Relaxed structures from a DFT study of the recoil ejection of O from the surface of bare α-MoO3(010)

They can include metastable forms, forms that only their symmetry keeps from distorting, and reference structures, such as a clean host or a free molecule. Many lattices were held, and may come from another functional. Learned potentials proposed many of the starting structures, and made any amorphous part.

A slab (18 Mo and 54 O atoms), relaxed in r2SCAN with the first 27 atoms held:
72
Lattice="11.0355 0 0 0 11.7096 0 0 0 20.2" pbc="T T F"
O 2.753 3.767 2
O 6.432 3.767 2
O 10.111 3.767 2
O 2.753 7.671 2
O 6.432 7.671 2
O 10.111 7.671 2
O 2.753 11.574 2
O 6.432 11.574 2
O 10.111 11.574 2
Mo 2.754 3.602 3.657
Mo 6.432 3.602 3.657
Mo 10.111 3.602 3.657
Mo 2.754 7.505 3.657
Mo 6.432 7.505 3.657
Mo 10.111 7.505 3.657
Mo 2.754 11.409 3.657
Mo 6.432 11.409 3.657
Mo 10.111 11.409 3.657
O 2.754 1.868 3.876
O 6.432 1.868 3.876
O 10.111 1.868 3.876
O 2.754 5.771 3.876
O 6.432 5.771 3.876
O 10.111 5.771 3.876
O 2.754 9.674 3.876
O 6.432 9.674 3.876
O 10.111 9.674 3.876
O 0.914 0.006 4.212
O 4.593 0.006 4.212
O 8.271 0.006 4.212
O 0.914 3.909 4.212
O 4.593 3.909 4.212
O 8.271 3.909 4.212
O 0.914 7.812 4.212
O 4.593 7.812 4.212
O 8.271 7.812 4.212
O 2.754 3.882 6.082
O 6.432 3.882 6.082
O 10.111 3.882 6.082
O 2.754 7.785 6.082
O 6.432 7.785 6.082
O 10.111 7.785 6.082
O 2.754 11.689 6.082
O 6.432 11.689 6.082
O 10.111 11.689 6.082
O 0.914 2.024 6.366
O 4.593 2.024 6.366
O 8.271 2.024 6.365
O 0.914 5.927 6.365
O 4.593 5.927 6.365
O 8.271 5.927 6.365
O 0.914 9.83 6.366
O 4.592 9.831 6.366
O 8.271 9.831 6.366
Mo 0.916 0.27 6.628
Mo 4.594 0.27 6.628
Mo 8.273 0.27 6.628
Mo 0.916 4.173 6.629
Mo 4.594 4.174 6.628
Mo 8.273 4.173 6.628
Mo 0.915 8.077 6.629
Mo 4.594 8.077 6.628
Mo 8.273 8.077 6.629
O 0.915 0.144 8.312
O 4.593 0.144 8.312
O 8.272 0.144 8.311
O 0.915 4.048 8.312
O 4.594 4.047 8.312
O 8.272 4.047 8.311
O 0.915 7.949 8.312
O 4.593 7.95 8.312
O 8.272 7.95 8.311
